Relaxed surfaces of NaBiTe2 (C2/c)

Miller indices refer to the conventional cell with roughly a = 9.0 Å, b = 9.0 Å, c = 7.7 Å, beta = 125.0°. A slab's termination, or an adsorbate's site, needn't be the most stable one. Unless it was free, the lattice is the bulk crystal's, which may come from another functional.

A (22-1) slab (8 Bi, 8 Na and 16 Te atoms), relaxed in r2SCAN+rVV10 with the first 16 atoms held:
32
Lattice="6.3567 0 0 0.0951 12.9216 0 0 0 24.7615" pbc="T T F"
Bi 4.722 11.284 10.587
Te 4.838 1.503 10.74
Te 1.758 4.733 10.812
Na 4.922 4.821 10.829
Na 1.692 8.052 10.755
Te 4.857 8.141 10.772
Te 1.776 11.371 10.844
Bi 1.893 1.59 10.997
Bi 1.577 4.799 13.764
Na 4.904 1.567 13.933
Te 1.712 1.656 13.949
Te 1.789 7.94 13.918
Te 4.988 4.886 14.021
Te 5.065 11.17 13.99
Na 1.873 11.258 14.006
Bi 5.2 8.026 14.174
Te 1.632 7.918 7.517
Te 4.912 4.879 7.577
Na 4.794 1.567 7.657
Na 1.675 11.199 7.715
Te 4.856 11.19 7.66
Te 1.617 1.627 7.931
Bi 1.437 4.707 7.89
Bi 5.105 8.005 7.873
Te 1.852 4.762 16.83
Bi 2.032 1.682 16.872
Bi 4.817 11.305 16.889
Na 1.89 8.111 17.047
Na 5.032 4.822 17.105
Te 5.065 8.12 17.101
Te 4.914 1.509 17.184
Te 1.933 11.393 17.244
